Relaxed point defects in AlMg4Ag2In2LiS10 (C2)

Each is one defect in a periodic cell, named by the atoms that it adds and removes. Nearby atoms may have rearranged, and its site needn't be the most stable one. Unless it was free, the lattice is the bulk crystal's, which may come from another functional.

Mg in place of one Al atom (Ag12Al5In12Li6Mg25S60, charge -1), relaxed in r2SCAN:
120
Lattice="-12.5289 5.7503 0.0385 0.3391 5.7503 12.6619 12.5289 11.5007 -0.0385" pbc="T T T"
Al -0.003 5.712 0.002
Al 6.278 14.359 -0.013
S 1.81 4.474 0.503
S -4.439 7.384 0.526
S 1.798 10.259 0.514
S 8.068 13.116 0.509
S 1.95 15.923 0.521
S -4.512 13.086 0.553
Mg -8.707 5.754 1.234
Mg 3.782 5.766 1.2
Mg -2.45 8.664 1.232
Mg 3.791 11.547 1.214
Mg -2.531 14.419 1.235
Mg -2.484 2.912 1.287
S -0.597 7.08 1.74
S 5.65 9.967 1.719
S -0.614 12.869 1.739
S -6.821 4.212 1.772
S -6.869 9.965 1.754
S -0.665 1.416 1.851
Ag 1.316 2.891 2.498
Ag -4.919 5.814 2.499
Ag 1.337 8.656 2.475
Ag -4.931 11.506 2.526
Ag 7.602 11.519 2.476
Ag 1.355 14.451 2.478
S 3.25 7.109 3.143
S -3.038 4.273 3.22
S -9.274 7.104 3.184
S -3.004 9.981 3.188
S 3.255 12.86 3.172
S -3.026 15.734 3.217
In -1.115 5.694 3.839
In -7.391 8.559 3.83
In 5.143 8.566 3.791
In -1.112 11.464 3.804
In 5.146 14.323 3.8
In -1.143 17.246 3.826
S 0.776 4.336 4.49
S -5.495 7.211 4.505
S 0.764 10.082 4.468
S -5.506 12.945 4.507
S 7.031 12.957 4.466
S 0.726 15.833 4.491
Mg 2.621 5.749 5.079
Mg -3.648 8.623 5.121
Mg 2.613 11.495 5.088
Mg -3.659 14.37 5.118
Mg 8.875 14.377 5.097
Mg 2.589 17.235 5.066
S 4.532 10.084 5.638
S 4.517 15.839 5.648
S -1.739 7.21 5.687
S -8.001 10.081 5.674
S -1.747 12.952 5.671
S 10.771 12.966 5.686
Li 0.17 2.88 6.337
Li -6.096 5.751 6.348
Li 0.177 8.632 6.322
Li 6.438 11.503 6.311
Li 0.159 14.383 6.333
Li -6.099 11.495 6.355
S 2.102 7.224 6.942
S -4.189 10.083 7.02
S 2.074 12.959 6.982
S -4.191 15.824 7.021
S 8.345 15.847 6.988
S 2.082 18.696 6.976
Mg 4 8.623 7.535
Mg 3.989 14.373 7.542
Mg -2.255 5.744 7.598
Mg -8.541 8.621 7.572
Mg -2.274 11.497 7.568
Mg -2.279 17.238 7.585
S -0.396 4.338 8.176
S -6.698 7.202 8.191
S -0.427 10.088 8.167
S -6.689 12.95 8.203
S 5.84 12.96 8.154
S -0.432 15.822 8.196
In 1.476 5.745 8.833
In 1.462 11.443 8.835
In 7.729 14.32 8.826
In 1.446 17.212 8.843
In -4.806 8.559 8.869
In -4.807 14.316 8.868
S 3.392 10.026 9.447
S -2.919 7.11 9.52
S -9.168 9.987 9.479
S -2.908 12.859 9.503
S 3.331 15.727 9.47
S -2.915 18.605 9.501
Ag 5.24 17.271 10.132
Ag -0.975 8.641 10.163
Ag -7.27 11.519 10.195
Ag 5.289 11.552 10.162
Ag -1 14.407 10.194
Ag -1.013 20.195 10.186
S 1.009 7.17 10.81
S -5.319 9.968 10.943
S 0.933 12.829 10.927
S -5.311 15.726 10.941
S 7.154 15.7 10.892
S 0.952 18.614 10.915
Mg 2.832 8.661 11.376
Mg 2.787 14.414 11.429
Mg 9.044 17.249 11.426
Mg 2.862 20.172 11.423
Mg -3.445 11.523 11.454
Mg -3.452 17.299 11.456
S 4.769 13.119 12.125
S 10.915 15.919 12.101
S 4.834 18.843 12.116
S -1.475 10.228 12.155
S -7.707 13.126 12.156
S -1.46 16.011 12.15
Al 6.579 14.357 12.641
Al -5.916 14.369 12.675
Al 0.341 17.277 12.66
Mg 0.337 22.972 12.66
